Relaxed structures: amorphous B67Mg33 oxynitride with 42% N

A learned potential made each cell by melting and quenching, and DFT then relaxed it at 0 K.

A cell of the glass, with its volume free (B32Mg16N22O31), relaxed in r2SCAN+rVV10:
101
Lattice="10.1919 0 0 0 10.1919 0 0 0 10.1919" pbc="T T T"
B 4.016 1.208 0.188
Mg 0.655 9.551 0.254
O 9.287 8.422 0.577
O 9.389 5.035 0.651
N 5.597 3.498 0.829
O 1.847 6.543 0.993
B 5.173 8.29 1.074
O 6.06 9.391 1.06
Mg 0.964 4.812 1.251
Mg 7.057 4.98 1.399
O 7.182 1.166 1.641
N 4.641 1.286 1.55
B 8.529 8.208 1.703
O 1.826 8.865 1.68
N 7.663 7.047 1.819
B 6.001 0.384 1.868
B 5.121 2.741 1.902
B 1.595 7.534 1.884
O 4.71 7.746 2.225
B 8.226 1.97 2.288
N 9.419 1.306 2.67
N 7.884 3.366 2.667
O 8.686 9.065 2.805
B 4.17 0.775 2.868
B 9.47 10.148 3.127
O 5.413 0.152 3.236
B 7.373 6.962 3.21
O 1.164 7.244 3.188
N 5.356 3.043 3.309
O 0.817 4.857 3.302
N 2.964 0.959 3.579
B 6.787 3.251 3.578
B 4.985 7.949 3.578
Mg 2.08 9.178 3.682
B 1.427 5.995 3.798
Mg 9.12 4.483 3.864
Mg 0.733 1.716 3.981
N 6.332 7.714 4.075
N 7.878 6.035 4.22
O 0.233 9.937 4.188
N 3.852 8.317 4.413
B 5.411 2.44 4.718
N 2.385 6.117 4.833
B 3.236 1.489 4.896
N 6.8 2.881 5.012
B 6.966 6.744 5.033
B 3.533 7.083 4.985
Mg 5.782 9.815 5.129
O 9.221 2.722 5.171
N 4.56 1.614 5.473
B 7.897 2.059 5.451
N 2.004 1.975 5.619
B 3.215 5.293 5.677
N 4.342 6.187 5.816
N 7.736 0.717 5.935
Mg 9.514 9.75 5.961
B 1.877 3.356 6.083
O 3.099 4.044 6.144
B 9.628 3.367 6.406
N 0.702 3.965 6.538
N 6.716 6.658 6.489
B 1.532 0.969 6.638
B 5.362 6.232 6.772
O 8.736 7.988 6.771
O 0.759 8.459 6.943
O 0.205 1.001 7.011
N 2.467 0.008 7.082
B 7.11 0.385 7.202
O 5.918 9.814 7.157
O 8.641 3.407 7.34
Mg 4.299 0.892 7.448
B 7.537 7.46 7.376
B 9.95 7.612 7.408
B 1.755 9.159 7.743
Mg 6.99 4.375 7.79
O 5.165 5.594 7.978
Mg 1.027 5.077 8.236
O 2.79 6.061 8.314
O 9.989 6.626 8.304
O 7.603 0.644 8.472
Mg 9.328 1.792 8.502
B 3.88 5.288 8.504
O 5.889 3.009 8.62
O 7.303 7.736 8.652
O 1.813 8.816 9.043
Mg 6.053 9.197 9.139
O 4.759 0.653 9.4
N 3.883 4.166 9.36
O 7.579 5.046 9.523
B 5.174 3.556 9.652
O 0.478 1.183 9.841
B 2.781 3.391 9.775
N 1.354 3.64 9.758
Mg 2.885 7.409 9.759
Mg 6.897 1.901 9.925
Mg 8.61 6.776 9.891
B 1.395 2.142 9.967
O 8.578 2.896 9.977
B 8.611 4.238 10.048
O 4.735 7.911 10.046
N 2.837 1.985 10.188

A cell of the glass, with its volume free (B33Mg16N23O31), relaxed in r2SCAN+rVV10:
103
Lattice="10.1695 0 0 0 10.1695 0 0 0 10.1695" pbc="T T T"
N 2.395 1.193 0.236
B 3.101 3.961 0.292
Mg 9.623 5.731 0.339
B 2.404 9.903 0.379
B 5.717 1.339 0.577
N 6.133 2.762 0.626
N 1.218 7.144 0.607
B 2.081 6.1 0.922
B 8.875 0.845 0.972
O 9.81 1.922 0.999
O 6.316 7.803 1.045
B 2.511 1.899 1.434
O 2.534 3.322 1.364
O 6.815 4.976 1.367
B 6.936 3.594 1.474
N 1.875 9.405 1.623
B 1.303 8.092 1.714
O 5.464 0.731 1.751
O 4.272 6.863 1.86
B 5.46 7.596 2.036
O 8.857 6.033 2.062
O 8.457 0.393 2.166
B 7.567 5.708 2.345
O 7.784 3.12 2.471
N 2.267 5.625 2.518
B 1.824 0.123 2.791
N 2.625 1.366 2.752
B 2.33 4.109 2.853
Mg 6.691 9.912 2.867
B 3.604 6.348 2.96
N 0.918 7.7 3.064
Mg 9.762 1.756 3.175
Mg 4.76 1.943 3.172
O 1.273 3.326 3.431
N 5.712 8.139 3.417
O 3.489 3.582 3.537
B 1.29 6.376 3.478
N 7.12 6.036 3.67
B 7.464 2.907 3.827
N 0.861 10.14 3.821
B 2.417 2.448 3.887
B 0.366 8.796 3.929
Mg 9.125 6.609 3.991
O 6.125 3.172 4.128
B 6.662 7.266 4.179
N 3.935 6.572 4.304
B 4.519 7.91 4.365
O 5.57 0.626 4.473
N 8.443 2.3 4.634
O 0.704 5.81 4.552
Mg 5.404 4.9 4.847
O 9.506 8.41 4.752
O 2.548 2.013 5.176
N 4.092 8.934 5.281
B 4.78 0.035 5.446
N 6.942 7.603 5.575
Mg 1.358 0.65 5.81
Mg 6.057 2.17 5.874
B 8.659 1.89 5.992
O 9.679 1.027 6.349
Mg 0.978 5.358 6.393
B 3.099 8.525 6.361
Mg 9.171 9.323 6.421
O 1.856 9.088 6.49
O 4.735 0.751 6.646
O 4.913 3.725 6.572
B 6.67 6.606 6.618
N 6.732 5.24 6.665
B 6.637 8.533 6.679
Mg 3.298 2.714 6.834
O 7.256 9.689 6.927
O 7.697 2.226 7.002
O 9.916 3.969 7.197
O 2.04 4.058 7.395
N 3.458 7.613 7.375
B 5.636 4.62 7.488
N 6.034 7.597 7.648
B 4.65 7.029 7.73
O 0.387 6.564 7.788
B 0.846 3.567 7.883
Mg 8.161 4.104 7.929
O 2.473 1.323 7.967
N 4.741 5.678 8.293
Mg 3.991 0.096 8.4
Mg 7.134 0.889 8.355
B 9.498 7.173 8.374
Mg 1.713 7.964 8.432
N 9.613 8.631 8.367
O 6.303 3.82 8.62
B 1.908 1.736 9.127
N 0.843 2.708 9.101
B 3.814 5.039 9.111
O 8.502 6.484 9.05
B 9.081 9.523 9.195
O 5.516 0.827 9.475
N 4.101 3.611 9.509
O 2.813 9.165 9.515
B 5.508 3.375 9.631
Mg 6.606 6.847 9.565
N 8.501 0.341 9.833
O 9.093 3.886 9.95
B 9.95 2.849 10.066
N 2.765 5.287 10.134

A cell of the glass, with its volume free (B32Mg16N22O31), relaxed in r2SCAN+rVV10:
101
Lattice="10.2205 0 0 0 10.2205 0 0 0 10.2205" pbc="T T T"
B 1.657 1.573 0.009
N 1.58 8.894 0.068
N 6.724 4.8 0.297
N 0.113 6.839 0.31
N 9.222 4.415 0.414
Mg 6.394 2.382 0.49
B 1.365 7.538 0.49
B 5.561 5.587 0.588
B 0.074 5.442 0.69
N 2.574 0.859 0.824
B 5.806 9.72 0.83
O 4.445 2.393 0.921
O 2.572 6.86 0.871
N 6.333 8.41 0.969
Mg 2.897 3.674 1.117
B 7.926 4.786 1.122
B 1.899 9.82 1.146
B 3.951 1.157 1.164
Mg 8.247 9.061 1.263
B 10.201 3.72 1.494
N 0.975 4.759 1.558
N 4.733 0.027 1.713
N 5.378 6.265 1.886
O 10.128 2.495 1.951
B 5.731 7.649 2.008
O 7.215 2.333 2.243
O 1.336 9.678 2.373
O 8.049 5.077 2.454
N 3.648 4.549 2.779
B 4.822 5.413 2.902
N 8.273 0.174 2.99
Mg 0.055 0.867 2.985
B 4.624 9.647 2.993
O 8.552 8.036 3.116
B 7.549 1.431 3.217
Mg 1.879 5.388 3.213
N 5.277 8.36 3.258
Mg 7.15 3.803 3.706
B 8.05 9.165 3.709
Mg 2.358 8.919 3.811
B 4.344 3.915 3.901
Mg 8.653 6.255 3.871
O 1.576 7.156 3.897
O 3.839 10.149 4.034
N 5.413 4.914 4.169
O 1.033 4.108 4.444
O 7.259 1.893 4.505
O 4.225 2.709 4.471
B 0.905 2.859 4.608
B 5.848 8.352 4.578
N 0.904 1.541 4.803
B 0.749 7.706 4.843
N 7.13 8.947 4.916
Mg 2.94 1.361 5.01
O 8.043 4.876 5.191
O 0.918 8.982 5.227
Mg 5.626 1.645 5.435
O 9.969 6.83 5.365
O 5.087 7.791 5.646
Mg 5.308 5.775 5.949
B 0.351 5.989 6.298
B 7.373 9.205 6.324
B 8.551 4.519 6.37
Mg 0.144 0.275 6.457
O 4.002 1.158 6.607
O 1.636 6.322 6.645
N 9.913 4.834 6.789
B 5.034 8.495 6.904
O 6.173 9.262 7.125
N 8.494 9.543 7.133
B 0.482 3.765 7.322
O 3.814 5.473 7.316
N 5.997 2.178 7.419
O 7.784 3.956 7.404
B 4.562 2.033 7.492
O 0.082 2.522 7.517
B 2.417 5.608 7.604
O 1.856 4.158 7.687
O 4.055 8.37 7.734
O 5.987 5.848 7.805
B 7.14 2.822 7.94
O 0.961 9.748 8.06
B 8.744 8.632 8.244
O 3.769 2.82 8.313
B 4.781 5.649 8.346
Mg 2.294 8.425 8.268
Mg 6.994 0.425 8.401
N 8.667 7.189 8.47
B 2.501 3.181 8.607
Mg 7.629 5.514 8.785
O 2.294 6.354 8.86
O 7.771 2.26 9.037
Mg 9.692 2.59 9.438
B 0.48 9.743 9.417
B 9.451 7.553 9.601
N 9.345 9.054 9.603
N 1.75 2.901 9.738
N 4.445 5.69 9.787
O 0.434 0.908 9.969
B 3.149 6.296 9.978
O 6.343 0.414 10.178

A cell of the glass, with its volume free (B32Mg15N22O30), relaxed in r2SCAN+rVV10:
99
Lattice="10.2567 0 0 0 10.2567 0 0 0 10.2567" pbc="T T T"
B 6.747 3.455 0.007
O 3.94 10.154 0.113
B 7.145 9.513 0.243
N 7.642 0.629 0.448
O 6.807 4.732 0.628
N 0.559 8.729 0.715
Mg 5.567 0.875 0.82
O 0.086 5.292 0.786
B 1.464 5.02 0.895
Mg 4.459 8.264 0.942
Mg 3.583 3.179 1.022
N 4.349 5.153 0.998
B 9.646 8.002 0.96
B 5.739 5.552 1.132
O 0.233 1.721 1.166
O 6.174 9.254 1.3
Mg 8.085 6.168 1.473
O 6.148 6.695 1.695
Mg 1.424 10.235 1.892
O 3.163 7.034 2.013
N 2.119 4.681 2.116
O 8.879 7.945 2.099
Mg 8.765 1.047 2.205
O 2.698 1.719 2.186
B 3.42 5.517 2.228
O 4.984 1.57 2.539
Mg 1.093 2.688 2.832
O 8.001 2.77 2.879
B 2.468 7.825 2.902
Mg 7.131 8.419 2.865
O 2.989 9.167 2.926
B 3.725 1.386 3.052
B 8.687 3.885 3.208
O 0.054 0.326 3.288
O 7.97 5.138 3.256
O 9.995 3.992 3.409
O 4.106 5.426 3.468
Mg 0.945 5.557 3.617
Mg 6.304 2.393 3.677
N 1.365 7.51 3.702
N 8.047 10.084 4.042
B 9.485 9.893 4.109
B 3.383 9.585 4.324
N 3.475 0.842 4.386
B 7.595 5.844 4.401
O 7.481 7.17 4.39
B 4.636 4.769 4.496
O 4.954 3.46 4.563
B 1.122 8.492 4.683
O 4.658 8.947 4.654
N 1.682 2.496 4.877
O 10.056 8.958 5.019
B 7.076 0.114 5.059
O 6.469 1.296 5.273
B 1.76 3.737 5.307
O 2.211 9.164 5.27
B 2.61 1.527 5.359
N 1.886 5.033 5.451
O 7.329 5.129 5.557
O 4.973 5.554 5.634
Mg 8.374 8.18 5.856
B 5.245 8.974 5.889
O 6.639 9.286 5.917
Mg 4.882 2.106 6.024
B 6.234 5.591 6.274
B 1.584 5.989 6.434
O 0.377 6.657 6.361
N 2.933 1.327 6.773
O 4.604 8.754 7.058
Mg 2.708 9.558 7.192
Mg 4.27 5.215 7.53
O 6.146 6.006 7.539
N 2.444 6.119 7.623
B 9.888 6.657 7.563
N 4.418 3.199 7.723
N 8.771 7.484 7.68
B 3.282 2.202 7.828
Mg 5.739 7.759 8.384
N 0.166 5.727 8.59
B 2.803 7.306 8.608
B 1.58 5.575 8.702
N 1.981 8.402 8.76
B 8.337 7.795 9.01
B 4.6 2.714 9.095
O 9.572 1.288 9.286
N 3.273 2.034 9.307
N 4.026 6.921 9.391
N 7.255 8.653 9.382
N 1.563 0.358 9.837
B 1.315 9.117 9.81
B 2.956 0.715 9.871
B 8.347 1.578 9.893
O 7.954 2.925 9.882
N 2.245 5.228 9.933
B 9.905 5.99 9.886
B 0.38 1.201 10.147
N 5.507 2.772 10.148
B 3.613 5.775 10.149
N 9.037 7.073 10.131

A cell of the glass, with its volume free (B32Mg16N22O31), relaxed in r2SCAN+rVV10:
101
Lattice="10.2164 0 0 0 10.2164 0 0 0 10.2164" pbc="T T T"
B 3.567 2.19 0.056
B 6.163 8.52 0.116
B 9.789 2.393 0.223
N 3.396 7.441 0.176
N 9.429 6.565 0.327
Mg 1.206 7.511 0.286
O 4.261 5.378 0.4
N 4.964 2.125 0.524
O 7.466 4.273 0.646
N 7.137 7.59 0.565
O 2.442 1.716 0.73
N 5.12 9.163 0.863
O 1.934 5.8 1.073
B 3.327 6.225 1.249
Mg 8.297 0.696 1.251
N 9.113 2.615 1.444
B 5.378 1.388 1.646
B 8.017 3.524 1.658
B 9.354 6.189 1.721
O 1.141 8.933 1.652
B 7.079 6.981 1.853
Mg 2.192 0.445 2.145
O 6.657 1.247 2.107
B 1.302 5.149 2.102
O 8.966 9.117 2.136
B 4.852 9.422 2.334
B 0.136 9.55 2.329
N 10.154 5.238 2.377
N 4.403 0.612 2.522
O 5.976 6.48 2.531
N 8.298 6.804 2.632
N 3.616 6.356 2.755
O 2.11 4.498 3.049
B 4.786 7.165 2.961
N 0.4 0.47 3.078
O 7.667 3.686 3.053
B 8.511 8.21 3.122
Mg 9.892 3.455 3.219
N 4.913 8.51 3.373
B 3.996 1.39 3.632
B 2.896 5.514 3.662
Mg 7.243 5.427 3.8
Mg 6.94 1.889 3.917
O 2.703 1.273 4.049
B 10.021 1.22 4.094
O 4.797 2.407 4.194
O 8.681 1.229 4.44
O 8.236 8.546 4.375
N 0.552 2.316 4.777
B 1.972 2.26 4.757
N 2.739 5.646 5.105
B 4.219 3.127 5.252
O 6.317 0.625 5.407
N 2.827 3.202 5.432
Mg 5.332 8.775 5.388
B 2.258 4.502 5.805
N 7.276 5.655 5.808
B 3.147 6.966 5.753
O 4.528 7.057 5.801
Mg 8.173 10.139 5.813
Mg 8.473 7.425 5.957
O 5.106 3.71 6.14
N 2.253 7.957 6.222
B 5.406 0.763 6.416
N 0.035 6.613 6.379
B 0.861 7.801 6.36
O 4.388 10.127 6.53
B 8.113 4.995 6.577
Mg 10.099 2.675 6.765
O 1.251 4.428 6.763
B 0.135 5.312 6.802
O 7.077 8.629 6.779
N 10.081 8.977 6.754
Mg 5.465 5.703 6.9
B 0.116 0.149 7.238
B 5.618 3.117 7.344
N 9.154 4.513 7.301
O 5.619 1.732 7.437
O 1.332 0.751 7.452
N 9.098 0.916 7.513
Mg 2.752 9.47 7.492
B 7.26 8.536 8.124
O 6.131 3.981 8.199
B 9.862 8.394 8.175
O 4.835 6.456 8.513
N 8.506 8.063 8.713
B 8.731 0.931 8.901
O 0.756 8.388 8.888
O 3.379 2.632 8.998
O 6.217 8.896 8.975
Mg 1.598 1.832 9.146
Mg 5.481 0.678 9.259
O 3.604 9.685 9.257
O 7.542 0.869 9.531
Mg 9.058 4.736 9.541
O 0.139 3.258 9.557
B 4.202 6.429 9.649
O 9.833 1.02 9.939
B 8.413 7.431 10.035
Mg 5.615 3.981 10.114
B 3.913 8.8 10.213

A cell of the glass, with its volume free (B33Mg16N23O31), relaxed in r2SCAN+rVV10:
103
Lattice="10.5798 0 0 0 10.5798 0 0 0 10.5798" pbc="T T T"
Mg 4.088 3.312 0.089
O 6.521 0.513 0.226
N 2.103 4.183 0.275
O 4.657 5.346 0.294
N 0.523 9.102 0.32
B 4.909 8.059 0.725
Mg 3.434 10.54 0.766
B 9.459 6.222 0.965
O 1.871 7.1 1.011
B 5.586 5.758 1.149
N 1.575 0.476 1.406
O 5.486 2.899 1.439
B 0.508 10.113 1.431
N 5.569 7.208 1.557
B 1.97 4.037 1.686
O 6.536 4.993 1.828
B 1.109 6.336 1.845
Mg 6.091 1.121 2.046
B 1.843 1.635 1.973
B 6.445 3.643 1.986
N 10.257 6.513 2.047
N 2.25 2.816 2.413
O 10.101 10.087 2.362
O 4.347 0.209 2.468
N 1.682 5.2 2.574
O 7.368 2.848 2.766
B 5.327 7.45 2.967
Mg 9.941 8.258 3.068
B 4.937 9.843 3.219
O 7.968 8.234 3.492
N 4.488 8.49 3.467
B 8.367 3.302 3.638
N 6.325 10.251 3.642
B 2.482 5.689 3.727
O 2.448 7.068 3.728
O 5.846 6.505 3.833
O 8.563 4.599 3.864
Mg 10.449 5.234 3.947
B 7.518 9.413 3.936
Mg 10.133 0.246 4.195
O 9.183 2.34 4.29
Mg 7.827 6.364 4.399
B 3.383 7.923 4.425
Mg 2.265 2.961 4.475
O 1.279 1.178 4.557
N 2.99 4.852 4.765
N 0.159 8.893 4.888
B 6.65 0.235 5.012
O 9.701 6.673 5.035
N 8.056 10.249 5.039
O 0.381 3.757 5.212
B 5.526 6.706 5.196
O 2.735 9.006 5.183
B 10.07 2.714 5.361
N 4.15 6.972 5.515
B 9.859 7.944 5.512
B 3.705 5.548 5.749
B 1.362 9.058 5.744
B 1.755 0.933 5.806
O 6.572 6.484 6.002
N 5.933 0.707 6.105
O 2.575 1.898 6.408
B 8.333 9.77 6.387
O 10.109 2.03 6.527
O 1.34 10.412 6.532
N 8.918 8.438 6.553
O 4.281 5.002 6.915
O 1.449 8.011 6.898
Mg 3.438 8.212 6.936
Mg 1.075 3.382 7.173
B 6.713 0.673 7.342
Mg 4.257 0.959 7.383
N 8.003 10.572 7.511
Mg 10.171 0.385 7.633
B 8.406 7.831 7.672
Mg 5.943 6.316 7.861
B 3.74 4.281 8.024
B 1.067 8.166 8.219
O 3.933 9.684 8.164
N 2.371 4.411 8.372
N 6.053 1.264 8.513
O 4.455 7.414 8.538
O 0.143 9.193 8.48
N 7.83 7.295 8.685
Mg 6.597 3.264 8.791
O 4.669 3.621 8.756
O 7.059 5.091 8.919
B 4.26 8.7 9.054
N 0.309 3.362 9.16
N 1.613 7.462 9.29
O 8.426 2.642 9.43
B 9.644 3.056 9.394
B 7.929 6.035 9.424
Mg 7.988 0.615 9.509
B 1.593 3.951 9.543
O 9.89 0.34 9.716
B 10.533 9.735 9.756
B 5.591 0.967 9.864
Mg 2.961 6.041 9.906
O 4.293 1.289 10.226
N 8.758 5.85 10.543
N 4.278 8.863 10.502
B 1.294 7.927 10.574
